Relaxed crystal structures

BaGeSe3 (Cmce), relaxed in r2SCAN+rVV10:
{"group": "Cmce", "cell": {"a": 14.535, "b": 12.533, "c": 6.343}, "sites": [["Ba", "8e", 0.25, 0.118, 0.25], ["Ge", "8f", 0, 0.0879, 0.6705], ["Se", "8f", 0, 0.1037, 0.2918], ["Se", "16g", 0.1475, 0.1366, 0.7753]]}

Ba2GeSe (Cmcm), relaxed in r2SCAN+rVV10:
{"group": "Cmcm", "cell": {"a": 4.896, "b": 25.696, "c": 4.441}, "sites": [["Ba", "4c", 0, 0.0627, 0.25], ["Ba", "4c", 0, 0.3156, 0.25], ["Ge", "4c", 0, 0.4698, 0.25], ["Se", "4c", 0, 0.1892, 0.25]]}

Ge3Se4 (P212121), relaxed in r2SCAN+rVV10:
{"group": "P2_12_12_1", "cell": {"a": 13.29, "b": 8.435, "c": 6.463}, "sites": [["Ge", "4a", 0.0006, -0.0053, 0.267], ["Ge", "4a", 0.2406, 0.2485, 0.748], ["Ge", "4a", 0.4162, 0.2447, 0.3555], ["Se", "4a", 0.425, 0.2503, 0.995], ["Se", "4a", 0.5785, 0.2547, 0.5147], ["Se", "4a", 0.3265, 0.0313, 0.5113], ["Se", "4a", 0.3254, 0.462, 0.4988]]}

Ge3Se4 (P212121), relaxed in r2SCAN+rVV10:
{"group": "P2_12_12_1", "cell": {"a": 12.786, "b": 9.556, "c": 6.145}, "sites": [["Ge", "4a", -0.032, -0.0174, 0.2117], ["Ge", "4a", 0.2598, 0.2316, 0.7986], ["Ge", "4a", 0.4091, 0.2931, 0.3682], ["Se", "4a", 0.4438, 0.2745, 0.9897], ["Se", "4a", 0.5678, 0.3701, 0.5164], ["Se", "4a", 0.3493, 0.0724, 0.5123], ["Se", "4a", 0.2781, 0.4327, 0.5248]]}

Ge2Se3 (P21/c), relaxed in r2SCAN+rVV10:
{"group": "P2_1/c", "cell": {"a": 7.735, "b": 10.535, "c": 7.226, "beta": 116.47}, "sites": [["Ge", "4e", 0.288, 0.3003, 0.1769], ["Ge", "4e", 0.2445, 0.5114, 0.5403], ["Se", "4e", 0.246, 0.5185, 0.2019], ["Se", "4e", 0.0084, 0.1782, -0.0445], ["Se", "4e", 0.4881, 0.2998, 0.9989]]}
